Relaxed structures from a DFT study of W at the (11-21)[1-100] symmetric tilt grain boundary in hcp Ru

They can include metastable forms and reference structures, such as a clean host or a free molecule. Learned potentials proposed many of the starting structures, and made any amorphous part.

A periodic cell (Ru159W), relaxed in r2SCAN with the first 28 atoms held:
160
Lattice="9.3673 0 0 -4.6836 8.9433 0 0 0 25.8807" pbc="T T T"
Ru 2.342 2.517 0
Ru 7.025 2.517 0
Ru 0 6.989 0
Ru 4.684 6.989 0
Ru 1.033 0.376 0.723
Ru 5.717 0.376 0.723
Ru -1.309 4.848 0.723
Ru 3.375 4.848 0.723
Ru 0.158 2.822 1.337
Ru 4.842 2.822 1.337
Ru -2.184 7.294 1.337
Ru 2.5 7.294 1.337
Ru 3.35 0.806 1.944
Ru 8.034 0.806 1.944
Ru 1.008 5.278 1.944
Ru 5.692 5.278 1.944
Ru 1.333 0.806 23.937
Ru 6.017 0.806 23.937
Ru -1.008 5.278 23.937
Ru 3.675 5.278 23.937
Ru -0.158 2.822 24.543
Ru 4.526 2.822 24.543
Ru -2.5 7.294 24.543
Ru 2.184 7.294 24.543
Ru 3.65 0.376 25.157
Ru 8.334 0.376 25.157
Ru 1.309 4.848 25.157
Ru 5.992 4.848 25.157
Ru 2.496 3.228 2.606
Ru 7.181 3.227 2.606
Ru 0.155 7.699 2.605
Ru 4.839 7.7 2.61
Ru 0.972 1.201 3.244
Ru 5.654 1.201 3.246
Ru -1.37 5.672 3.247
Ru 3.313 5.672 3.248
Ru 0.188 3.654 3.883
Ru 4.872 3.655 3.885
Ru -2.154 8.127 3.884
Ru 2.529 8.127 3.883
Ru 3.308 1.626 4.539
Ru 7.992 1.624 4.538
Ru 0.966 6.097 4.535
Ru 5.651 6.093 4.534
Ru 2.526 4.069 5.188
Ru 7.21 4.067 5.189
Ru 0.184 8.536 5.185
Ru 4.869 8.536 5.178
Ru 0.97 2.037 5.831
Ru 5.654 2.036 5.83
Ru -1.373 6.507 5.834
Ru 3.312 6.51 5.831
Ru 2.527 0.003 6.47
Ru 7.206 0.004 6.471
Ru 0.177 4.481 6.464
Ru 4.865 4.474 6.465
Ru 3.31 2.442 7.104
Ru 7.996 2.442 7.107
Ru 0.97 6.91 7.104
Ru 5.653 6.912 7.103
Ru 0.177 0.407 7.746
Ru 4.87 0.403 7.743
Ru -2.154 4.883 7.745
Ru 2.532 4.889 7.752
Ru 0.97 2.855 8.396
Ru 5.65 2.851 8.398
Ru -1.376 7.32 8.401
Ru 3.309 7.323 8.402
Ru 7.214 0.817 9.04
Ru 2.54 0.822 9.054
Ru 0.191 5.285 9.057
Ru 4.868 5.289 9.053
Ru -1.374 3.273 9.694
Ru 3.315 3.275 9.695
Ru -3.705 7.737 9.684
Ru 0.975 7.744 9.694
W 0.17 1.242 10.345
Ru 4.835 1.249 10.333
Ru -2.183 5.721 10.339
Ru 2.507 5.718 10.326
Ru 1.01 3.677 11.009
Ru 5.687 3.673 10.994
Ru -1.336 8.145 10.989
Ru 3.339 8.138 10.999
Ru 2.521 1.654 11.598
Ru 7.153 1.664 11.62
Ru 0.146 6.134 11.604
Ru 4.847 6.139 11.598
Ru -1.305 4.1 12.219
Ru 3.386 4.109 12.229
Ru -3.632 8.566 12.246
Ru 1.032 8.568 12.225
Ru 4.697 1.957 12.945
Ru -2.328 6.409 12.935
Ru -0.037 1.962 12.974
Ru 2.321 6.424 12.955
Ru 1.306 4.085 13.666
Ru 5.993 4.095 13.667
Ru -1.045 8.564 13.66
Ru 3.648 8.556 13.666
Ru 2.166 1.631 14.273
Ru 6.876 1.646 14.275
Ru -0.155 6.116 14.282
Ru 4.515 6.108 14.279
Ru 3.671 3.649 14.886
Ru -1.01 3.665 14.899
Ru -3.353 8.125 14.899
Ru 1.334 8.133 14.891
Ru 2.185 5.706 15.548
Ru -0.159 1.233 15.561
Ru 4.517 1.234 15.556
Ru -2.502 5.706 15.555
Ru 1.368 3.263 16.191
Ru 6.05 3.262 16.189
Ru -0.975 7.734 16.19
Ru 3.707 7.734 16.192
Ru 2.155 0.812 16.83
Ru 6.832 0.81 16.834
Ru -0.19 5.284 16.834
Ru 4.492 5.282 16.829
Ru -0.97 2.843 17.484
Ru 3.714 2.843 17.484
Ru -3.312 7.314 17.484
Ru 1.373 7.313 17.482
Ru -0.189 0.4 18.133
Ru 4.496 0.4 18.132
Ru -2.529 4.872 18.132
Ru 2.155 4.872 18.133
Ru 1.37 2.433 18.776
Ru 6.053 2.434 18.777
Ru -0.973 6.905 18.777
Ru 3.712 6.904 18.777
Ru -0.184 4.466 19.413
Ru 4.5 4.466 19.413
Ru -2.526 8.938 19.414
Ru 2.159 8.938 19.412
Ru -0.973 2.03 20.05
Ru 3.711 2.03 20.049
Ru -3.314 6.502 20.05
Ru 1.369 6.502 20.049
Ru 2.155 4.062 20.694
Ru 6.839 4.062 20.694
Ru -0.187 8.534 20.694
Ru 4.497 8.533 20.694
Ru 1.373 1.62 21.344
Ru 6.057 1.62 21.343
Ru -0.968 6.092 21.343
Ru 3.715 6.092 21.343
Ru -0.19 3.651 21.996
Ru 4.494 3.651 21.995
Ru -2.531 8.122 21.995
Ru 2.152 8.122 21.995
Ru 3.711 1.199 22.634
Ru 8.395 1.198 22.634
Ru 1.369 5.67 22.634
Ru 6.053 5.67 22.634
Ru 2.185 3.225 23.274
Ru 6.868 3.225 23.275
Ru -0.157 7.697 23.274
Ru 4.527 7.697 23.275

A slab (Ru159W, net moment 3.1 μB), relaxed in r2SCAN with the first 28 atoms held:
160
Lattice="9.3673 0 0 -4.6836 8.9433 0 0 0 37.85" pbc="T T F"
Ru 1.324 0.808 16.659
Ru 6.008 0.808 16.659
Ru -1.018 5.279 16.659
Ru 3.666 5.279 16.659
Ru -0.171 2.824 17.26
Ru 4.512 2.824 17.26
Ru -2.513 7.295 17.26
Ru 2.17 7.295 17.26
Ru 3.639 0.375 17.881
Ru 8.323 0.375 17.881
Ru 1.298 4.847 17.881
Ru 5.981 4.847 17.881
Ru 2.342 2.521 18.608
Ru 7.025 2.521 18.608
Ru 0 6.993 18.608
Ru 4.683 6.993 18.608
Ru 1.017 0.392 19.326
Ru 5.701 0.392 19.326
Ru -1.324 4.863 19.326
Ru 3.359 4.863 19.326
Ru 0.151 2.844 19.934
Ru 4.834 2.844 19.934
Ru -2.191 7.316 19.934
Ru 2.492 7.316 19.934
Ru 3.34 0.829 20.549
Ru 8.024 0.829 20.549
Ru 0.998 5.301 20.549
Ru 5.682 5.301 20.549
Ru 1.373 4.047 6.498
Ru 6.057 4.047 6.498
Ru -0.969 8.518 6.498
Ru 3.716 8.519 6.498
Ru 2.156 1.637 7.053
Ru 6.84 1.637 7.053
Ru -0.186 6.109 7.054
Ru 4.498 6.109 7.053
Ru -0.954 3.683 7.613
Ru 3.73 3.683 7.613
Ru -3.296 8.154 7.612
Ru 1.388 8.154 7.612
Ru -0.179 1.22 8.224
Ru 4.504 1.22 8.223
Ru -2.521 5.691 8.223
Ru 2.163 5.691 8.223
Ru 1.352 3.259 8.922
Ru 6.036 3.259 8.922
Ru -0.989 7.731 8.922
Ru 3.694 7.731 8.922
Ru 2.14 0.817 9.546
Ru 6.824 0.817 9.546
Ru -0.201 5.289 9.546
Ru 4.482 5.289 9.546
Ru -0.976 2.84 10.2
Ru 3.708 2.84 10.2
Ru -3.318 7.312 10.2
Ru 1.366 7.312 10.2
Ru -0.197 0.406 10.841
Ru 4.486 0.406 10.841
Ru -2.539 4.878 10.841
Ru 2.144 4.878 10.84
Ru 1.364 2.434 11.5
Ru 6.047 2.434 11.5
Ru -0.978 6.905 11.5
Ru 3.705 6.905 11.5
Ru -0.194 4.467 12.13
Ru 4.49 4.467 12.13
Ru -2.536 8.939 12.13
Ru 2.148 8.939 12.13
Ru -0.981 2.031 12.766
Ru 3.703 2.031 12.767
Ru -3.322 6.503 12.766
Ru 1.361 6.503 12.766
Ru 2.146 4.063 13.412
Ru 6.83 4.063 13.412
Ru -0.196 8.534 13.412
Ru 4.488 8.534 13.412
Ru 1.364 1.619 14.065
Ru 6.048 1.619 14.065
Ru -0.978 6.091 14.065
Ru 3.706 6.091 14.065
Ru -0.199 3.651 14.716
Ru 4.484 3.651 14.716
Ru -2.541 8.122 14.716
Ru 2.142 8.122 14.716
Ru 3.701 1.198 15.354
Ru 8.385 1.198 15.355
Ru 1.359 5.67 15.355
Ru 6.043 5.67 15.354
Ru 2.177 3.227 15.995
Ru 6.861 3.227 15.995
Ru -0.164 7.698 15.995
Ru 4.519 7.698 15.995
Ru 2.49 3.248 21.213
Ru 7.173 3.248 21.213
Ru 0.148 7.719 21.212
Ru 4.832 7.72 21.213
Ru 5.645 1.221 21.849
Ru 0.96 1.223 21.854
Ru -1.38 5.693 21.85
Ru 3.304 5.692 21.851
Ru 0.176 3.672 22.484
Ru 4.861 3.672 22.486
Ru -2.165 8.142 22.488
Ru 2.519 8.143 22.487
Ru 3.299 1.64 23.14
Ru 7.982 1.64 23.141
Ru 0.957 6.111 23.141
Ru 5.641 6.111 23.142
Ru 2.517 4.081 23.79
Ru 7.202 4.082 23.791
Ru 0.175 8.553 23.787
Ru 4.858 8.55 23.788
Ru 0.956 2.05 24.428
Ru 5.641 2.052 24.433
Ru -1.384 6.526 24.436
Ru 3.299 6.524 24.439
Ru 2.514 0.022 25.075
Ru 7.199 0.019 25.078
Ru 0.172 4.49 25.079
Ru 4.855 4.492 25.077
Ru 3.301 2.456 25.719
Ru 7.98 2.455 25.72
Ru 0.962 6.932 25.712
Ru 5.642 6.925 25.717
Ru 0.176 0.425 26.354
Ru 4.859 0.421 26.352
Ru -2.163 4.895 26.353
Ru 2.517 4.892 26.357
Ru 0.965 2.866 27.007
Ru 5.638 2.861 27.008
Ru -1.389 7.344 27.011
Ru 3.297 7.343 27.005
Ru 0.173 5.304 27.648
Ru 4.858 5.3 27.647
Ru 2.519 0.83 27.65
Ru 7.203 0.825 27.651
Ru -1.397 3.277 28.312
Ru 3.283 3.271 28.303
Ru -3.727 7.743 28.304
Ru 0.953 7.74 28.307
Ru 4.842 1.248 28.926
Ru 0.159 1.255 28.927
Ru -2.183 5.714 28.933
Ru 2.518 5.729 28.931
Ru 5.656 3.676 29.61
Ru -1.375 8.15 29.611
Ru 3.314 8.153 29.642
W 0.954 3.679 29.702
Ru 7.22 1.659 30.232
Ru 4.885 6.15 30.235
Ru 0.192 6.157 30.248
Ru 2.551 1.64 30.254
Ru -1.393 4.075 30.823
Ru 3.333 4.08 30.816
Ru -3.724 8.587 30.79
Ru 0.968 8.591 30.793
Ru 0.176 2.043 31.393
Ru 4.88 2.049 31.369
Ru -2.166 6.512 31.354
Ru 2.506 6.483 31.355

A slab (Ru159W, net moment 1.4 μB), relaxed in r2SCAN with the first 28 atoms held:
160
Lattice="9.3673 0 0 -4.6836 8.9433 0 0 0 37.85" pbc="T T F"
Ru 1.324 0.808 16.659
Ru 6.008 0.808 16.659
Ru -1.018 5.279 16.659
Ru 3.666 5.279 16.659
Ru -0.171 2.824 17.26
Ru 4.512 2.824 17.26
Ru -2.513 7.295 17.26
Ru 2.17 7.295 17.26
Ru 3.639 0.375 17.881
Ru 8.323 0.375 17.881
Ru 1.298 4.847 17.881
Ru 5.981 4.847 17.881
Ru 2.342 2.521 18.608
Ru 7.025 2.521 18.608
Ru 0 6.993 18.608
Ru 4.683 6.993 18.608
Ru 1.017 0.392 19.326
Ru 5.701 0.392 19.326
Ru -1.324 4.863 19.326
Ru 3.359 4.863 19.326
Ru 0.151 2.844 19.934
Ru 4.834 2.844 19.934
Ru -2.191 7.316 19.934
Ru 2.492 7.316 19.934
Ru 3.34 0.829 20.549
Ru 8.024 0.829 20.549
Ru 0.998 5.301 20.549
Ru 5.682 5.301 20.549
Ru 1.372 4.046 6.497
Ru 6.055 4.048 6.492
Ru -0.969 8.522 6.497
Ru 3.713 8.518 6.491
Ru 2.156 1.636 7.053
Ru 6.84 1.633 7.057
Ru -0.187 6.11 7.053
Ru 4.499 6.102 7.057
Ru -0.948 3.681 7.614
Ru 3.724 3.683 7.615
Ru -3.292 8.152 7.611
Ru 1.383 8.154 7.613
Ru -0.177 1.218 8.221
Ru 4.504 1.22 8.226
Ru -2.518 5.69 8.224
Ru 2.161 5.693 8.223
Ru 1.352 3.26 8.922
Ru 6.035 3.259 8.921
Ru -0.988 7.732 8.923
Ru 3.693 7.73 8.921
Ru 2.141 0.817 9.546
Ru 6.823 0.817 9.547
Ru -0.201 5.289 9.546
Ru 4.481 5.289 9.547
Ru -0.976 2.84 10.199
Ru 3.707 2.84 10.201
Ru -3.318 7.311 10.199
Ru 1.365 7.312 10.201
Ru -0.197 0.406 10.841
Ru 4.487 0.407 10.841
Ru -2.539 4.878 10.84
Ru 2.144 4.879 10.841
Ru 1.364 2.434 11.5
Ru 6.047 2.434 11.499
Ru -0.978 6.906 11.5
Ru 3.706 6.906 11.499
Ru -0.194 4.467 12.13
Ru 4.49 4.468 12.131
Ru -2.536 8.939 12.13
Ru 2.148 8.939 12.131
Ru -0.98 2.031 12.766
Ru 3.703 2.031 12.766
Ru -3.322 6.503 12.767
Ru 1.361 6.503 12.767
Ru 2.146 4.063 13.412
Ru 6.83 4.062 13.412
Ru -0.196 8.535 13.412
Ru 4.488 8.534 13.412
Ru 1.364 1.619 14.065
Ru 6.048 1.62 14.065
Ru -0.978 6.091 14.065
Ru 3.706 6.091 14.065
Ru -0.199 3.651 14.716
Ru 4.484 3.651 14.715
Ru -2.541 8.122 14.716
Ru 2.142 8.122 14.716
Ru 3.701 1.198 15.355
Ru 8.385 1.198 15.355
Ru 1.359 5.67 15.355
Ru 6.043 5.67 15.354
Ru 2.178 3.227 15.995
Ru 6.861 3.227 15.995
Ru -0.164 7.698 15.995
Ru 4.519 7.698 15.996
Ru 2.489 3.248 21.213
Ru 7.174 3.247 21.213
Ru 0.148 7.719 21.212
Ru 4.833 7.72 21.215
Ru 0.962 1.221 21.849
Ru 5.645 1.221 21.849
Ru -1.38 5.693 21.85
Ru 3.304 5.692 21.851
Ru 0.177 3.671 22.486
Ru 4.861 3.671 22.487
Ru -2.165 8.143 22.487
Ru 2.519 8.143 22.486
Ru 3.298 1.641 23.144
Ru 7.981 1.64 23.144
Ru 0.957 6.112 23.139
Ru 5.641 6.109 23.139
Ru 2.518 4.083 23.79
Ru 7.201 4.081 23.79
Ru 0.175 8.55 23.787
Ru 4.861 8.55 23.785
Ru 0.959 2.054 24.435
Ru 5.642 2.051 24.434
Ru -1.385 6.524 24.439
Ru 3.299 6.526 24.435
Ru 2.518 0.02 25.081
Ru 7.195 0.021 25.082
Ru 0.168 4.498 25.073
Ru 4.856 4.491 25.075
Ru 3.298 2.455 25.719
Ru 7.985 2.456 25.719
Ru 0.959 6.924 25.715
Ru 5.643 6.927 25.717
Ru 0.166 0.417 26.341
Ru 4.861 0.416 26.347
Ru -2.164 4.896 26.348
Ru 2.523 4.901 26.354
Ru 0.959 2.868 27.008
Ru 5.639 2.864 27.006
Ru -1.387 7.335 27.013
Ru 3.296 7.338 27.013
Ru 7.203 0.826 27.648
Ru 2.531 0.828 27.663
Ru 0.177 5.292 27.655
Ru 4.859 5.295 27.651
Ru -1.396 3.275 28.309
Ru 3.296 3.276 28.309
Ru -3.734 7.744 28.306
Ru 0.956 7.75 28.308
W 0.169 1.243 28.943
Ru 4.849 1.249 28.934
Ru -2.174 5.722 28.932
Ru 2.51 5.712 28.925
Ru 0.979 3.694 29.642
Ru 5.661 3.687 29.625
Ru -1.362 8.146 29.634
Ru 3.302 8.133 29.626
Ru 4.888 6.149 30.229
Ru 0.198 6.154 30.241
Ru 2.548 1.663 30.252
Ru 7.224 1.681 30.269
Ru -1.377 4.093 30.793
Ru 3.315 4.092 30.8
Ru -3.703 8.57 30.818
Ru 0.969 8.568 30.802
Ru 0.175 2.039 31.371
Ru 4.872 2.052 31.36
Ru -2.165 6.481 31.365
Ru 2.508 6.482 31.371

A slab (Ru159W, net moment 2.8 μB), relaxed in r2SCAN with the first 28 atoms held:
160
Lattice="9.3673 0 0 -4.6836 8.9433 0 0 0 37.85" pbc="T T F"
Ru 1.324 0.808 16.659
Ru 6.008 0.808 16.659
Ru -1.018 5.279 16.659
Ru 3.666 5.279 16.659
Ru -0.171 2.824 17.26
Ru 4.512 2.824 17.26
Ru -2.513 7.295 17.26
Ru 2.17 7.295 17.26
Ru 3.639 0.375 17.881
Ru 8.323 0.375 17.881
Ru 1.298 4.847 17.881
Ru 5.981 4.847 17.881
Ru 2.342 2.521 18.608
Ru 7.025 2.521 18.608
Ru 0 6.993 18.608
Ru 4.683 6.993 18.608
Ru 1.017 0.392 19.326
Ru 5.701 0.392 19.326
Ru -1.324 4.863 19.326
Ru 3.359 4.863 19.326
Ru 0.151 2.844 19.934
Ru 4.834 2.844 19.934
Ru -2.191 7.316 19.934
Ru 2.492 7.316 19.934
Ru 3.34 0.829 20.549
Ru 8.024 0.829 20.549
Ru 0.998 5.301 20.549
Ru 5.682 5.301 20.549
Ru 1.373 4.048 6.498
Ru 6.056 4.047 6.498
Ru -0.969 8.518 6.498
Ru 3.716 8.52 6.498
Ru 2.156 1.637 7.053
Ru 6.84 1.637 7.053
Ru -0.186 6.108 7.053
Ru 4.497 6.109 7.053
Ru -0.954 3.683 7.613
Ru 3.73 3.683 7.612
Ru -3.296 8.154 7.612
Ru 1.388 8.154 7.613
Ru -0.179 1.22 8.224
Ru 4.504 1.22 8.223
Ru -2.521 5.691 8.223
Ru 2.163 5.691 8.224
Ru 1.352 3.259 8.922
Ru 6.036 3.259 8.922
Ru -0.989 7.731 8.922
Ru 3.694 7.731 8.922
Ru 2.14 0.817 9.546
Ru 6.824 0.817 9.546
Ru -0.202 5.289 9.546
Ru 4.482 5.289 9.546
Ru -0.976 2.84 10.2
Ru 3.708 2.84 10.2
Ru -3.318 7.312 10.2
Ru 1.366 7.312 10.2
Ru -0.197 0.406 10.841
Ru 4.486 0.406 10.841
Ru -2.539 4.878 10.841
Ru 2.144 4.878 10.841
Ru 1.363 2.434 11.5
Ru 6.047 2.434 11.5
Ru -0.978 6.905 11.5
Ru 3.705 6.905 11.5
Ru -0.194 4.467 12.13
Ru 4.49 4.467 12.13
Ru -2.536 8.939 12.13
Ru 2.148 8.939 12.13
Ru -0.981 2.031 12.766
Ru 3.703 2.031 12.766
Ru -3.323 6.503 12.766
Ru 1.361 6.503 12.766
Ru 2.146 4.063 13.412
Ru 6.83 4.063 13.412
Ru -0.196 8.534 13.412
Ru 4.488 8.534 13.412
Ru 1.364 1.619 14.065
Ru 6.048 1.619 14.065
Ru -0.978 6.091 14.065
Ru 3.706 6.091 14.066
Ru -0.199 3.651 14.715
Ru 4.484 3.65 14.716
Ru -2.541 8.122 14.716
Ru 2.142 8.122 14.716
Ru 3.701 1.198 15.355
Ru 8.384 1.198 15.355
Ru 1.359 5.67 15.355
Ru 6.043 5.67 15.354
Ru 2.178 3.226 15.995
Ru 6.861 3.226 15.995
Ru -0.164 7.698 15.995
Ru 4.519 7.698 15.995
Ru 2.49 3.248 21.213
Ru 7.174 3.247 21.212
Ru 0.148 7.719 21.212
Ru 4.831 7.719 21.212
Ru 0.962 1.222 21.851
Ru 5.646 1.222 21.85
Ru -1.38 5.694 21.85
Ru 3.303 5.692 21.85
Ru 0.177 3.671 22.488
Ru 4.861 3.672 22.488
Ru -2.163 8.145 22.491
Ru 2.519 8.143 22.485
Ru 3.3 1.641 23.139
Ru 7.981 1.64 23.141
Ru 0.957 6.111 23.142
Ru 5.64 6.11 23.143
Ru 2.517 4.08 23.789
Ru 7.2 4.081 23.789
Ru 0.175 8.553 23.789
Ru 4.858 8.552 23.788
Ru 0.958 2.052 24.436
Ru 5.64 2.054 24.438
Ru -1.383 6.52 24.435
Ru 3.299 6.526 24.432
Ru 2.517 0.016 25.065
Ru 7.197 0.02 25.074
Ru 0.173 4.492 25.078
Ru 4.855 4.493 25.077
Ru 3.3 2.456 25.72
Ru 7.985 2.455 25.714
Ru 0.957 6.926 25.72
Ru 5.642 6.929 25.714
Ru 0.176 0.424 26.355
Ru 4.862 0.422 26.355
Ru -2.163 4.892 26.353
Ru 2.514 4.9 26.351
Ru 0.954 2.866 27.013
Ru 5.64 2.873 27.008
Ru -1.386 7.34 27.009
Ru 3.297 7.334 27.009
Ru 2.505 0.83 27.642
Ru 7.206 0.823 27.65
Ru 0.178 5.3 27.652
Ru 4.864 5.318 27.653
Ru -1.39 3.278 28.303
Ru 3.295 3.265 28.31
Ru -3.729 7.749 28.303
Ru 0.951 7.748 28.306
Ru 0.159 1.243 28.918
Ru 4.88 1.253 28.925
Ru -2.188 5.705 28.927
Ru 2.504 5.708 28.934
Ru 0.969 3.678 29.632
Ru 5.653 3.671 29.636
Ru -1.373 8.164 29.627
Ru 3.306 8.153 29.618
Ru 7.236 1.673 30.234
Ru 0.194 6.145 30.247
Ru 4.893 6.152 30.22
W 2.577 1.664 30.268
Ru -1.373 4.104 30.794
Ru 3.335 4.112 30.82
Ru -3.735 8.578 30.814
Ru 0.964 8.566 30.799
Ru 0.197 2.004 31.387
Ru 4.829 2.03 31.383
Ru -2.153 6.524 31.352
Ru 2.522 6.524 31.356

A slab (Ru160, net moment 2.2 μB), relaxed in r2SCAN with the first 28 atoms held:
160
Lattice="9.3673 0 0 -4.6836 8.9433 0 0 0 37.85" pbc="T T F"
Ru 1.324 0.808 16.659
Ru 6.008 0.808 16.659
Ru -1.018 5.279 16.659
Ru 3.666 5.279 16.659
Ru -0.171 2.824 17.26
Ru 4.512 2.824 17.26
Ru -2.513 7.295 17.26
Ru 2.17 7.295 17.26
Ru 3.639 0.375 17.881
Ru 8.323 0.375 17.881
Ru 1.298 4.847 17.881
Ru 5.981 4.847 17.881
Ru 2.342 2.521 18.608
Ru 7.025 2.521 18.608
Ru 0 6.993 18.608
Ru 4.683 6.993 18.608
Ru 1.017 0.392 19.326
Ru 5.701 0.392 19.326
Ru -1.324 4.863 19.326
Ru 3.359 4.863 19.326
Ru 0.151 2.844 19.934
Ru 4.834 2.844 19.934
Ru -2.191 7.316 19.934
Ru 2.492 7.316 19.934
Ru 3.34 0.829 20.549
Ru 8.024 0.829 20.549
Ru 0.998 5.301 20.549
Ru 5.682 5.301 20.549
Ru 1.373 4.047 6.498
Ru 6.057 4.047 6.498
Ru -0.969 8.519 6.498
Ru 3.715 8.519 6.498
Ru 2.156 1.637 7.053
Ru 6.84 1.637 7.053
Ru -0.186 6.109 7.053
Ru 4.498 6.109 7.053
Ru -0.954 3.682 7.613
Ru 3.73 3.682 7.613
Ru -3.296 8.154 7.613
Ru 1.388 8.154 7.613
Ru -0.179 1.22 8.223
Ru 4.505 1.22 8.223
Ru -2.521 5.691 8.223
Ru 2.163 5.691 8.223
Ru 1.352 3.259 8.922
Ru 6.036 3.259 8.922
Ru -0.989 7.731 8.922
Ru 3.694 7.731 8.922
Ru 2.14 0.817 9.546
Ru 6.824 0.817 9.546
Ru -0.201 5.289 9.546
Ru 4.482 5.289 9.546
Ru -0.976 2.84 10.2
Ru 3.708 2.84 10.2
Ru -3.318 7.312 10.2
Ru 1.366 7.312 10.2
Ru -0.197 0.406 10.841
Ru 4.486 0.406 10.841
Ru -2.539 4.878 10.841
Ru 2.144 4.878 10.841
Ru 1.363 2.434 11.5
Ru 6.047 2.434 11.5
Ru -0.978 6.905 11.5
Ru 3.705 6.905 11.5
Ru -0.194 4.467 12.13
Ru 4.49 4.467 12.13
Ru -2.536 8.939 12.13
Ru 2.148 8.939 12.13
Ru -0.981 2.031 12.766
Ru 3.703 2.031 12.766
Ru -3.322 6.503 12.766
Ru 1.361 6.503 12.766
Ru 2.146 4.063 13.412
Ru 6.83 4.063 13.412
Ru -0.196 8.534 13.412
Ru 4.488 8.534 13.412
Ru 1.364 1.619 14.065
Ru 6.048 1.619 14.065
Ru -0.978 6.091 14.065
Ru 3.706 6.091 14.065
Ru -0.199 3.651 14.716
Ru 4.484 3.651 14.716
Ru -2.541 8.122 14.716
Ru 2.142 8.122 14.716
Ru 3.701 1.198 15.355
Ru 8.385 1.198 15.355
Ru 1.359 5.67 15.355
Ru 6.043 5.67 15.355
Ru 2.178 3.226 15.995
Ru 6.861 3.226 15.995
Ru -0.164 7.698 15.995
Ru 4.519 7.698 15.995
Ru 2.49 3.248 21.213
Ru 7.174 3.248 21.212
Ru 0.148 7.719 21.213
Ru 4.832 7.719 21.212
Ru 0.962 1.221 21.85
Ru 5.645 1.221 21.85
Ru -1.38 5.693 21.85
Ru 3.303 5.693 21.85
Ru 0.177 3.672 22.487
Ru 4.861 3.672 22.487
Ru -2.165 8.143 22.487
Ru 2.519 8.143 22.487
Ru 3.299 1.64 23.141
Ru 7.982 1.64 23.141
Ru 0.957 6.111 23.141
Ru 5.64 6.111 23.141
Ru 2.517 4.081 23.789
Ru 7.201 4.081 23.789
Ru 0.176 8.552 23.789
Ru 4.859 8.552 23.789
Ru 0.957 2.053 24.435
Ru 5.641 2.053 24.435
Ru -1.384 6.524 24.435
Ru 3.299 6.524 24.435
Ru 2.515 0.02 25.076
Ru 7.198 0.02 25.076
Ru 0.173 4.492 25.076
Ru 4.857 4.492 25.076
Ru 3.3 2.455 25.716
Ru 7.984 2.456 25.716
Ru 0.958 6.927 25.716
Ru 5.642 6.927 25.716
Ru 0.177 0.423 26.352
Ru 4.86 0.423 26.352
Ru -2.165 4.895 26.352
Ru 2.518 4.895 26.352
Ru 0.956 2.868 27.009
Ru 5.64 2.869 27.009
Ru -1.386 7.34 27.009
Ru 3.298 7.34 27.009
Ru 2.519 0.83 27.65
Ru 7.203 0.83 27.65
Ru 0.178 5.302 27.65
Ru 4.861 5.302 27.65
Ru -1.39 3.279 28.303
Ru 3.294 3.28 28.303
Ru -3.732 7.751 28.303
Ru 0.952 7.751 28.303
Ru 0.162 1.25 28.927
Ru 4.846 1.25 28.927
Ru -2.18 5.722 28.927
Ru 2.505 5.722 28.927
Ru 0.976 3.681 29.625
Ru 5.659 3.681 29.626
Ru -1.366 8.153 29.625
Ru 3.317 8.152 29.626
Ru 2.541 1.669 30.234
Ru 7.225 1.67 30.233
Ru 0.2 6.141 30.234
Ru 4.884 6.141 30.233
Ru -1.374 4.093 30.792
Ru 3.309 4.092 30.792
Ru -3.716 8.565 30.792
Ru 0.967 8.564 30.792
Ru 0.184 2.039 31.358
Ru 4.867 2.038 31.358
Ru -2.158 6.51 31.358
Ru 2.525 6.51 31.358
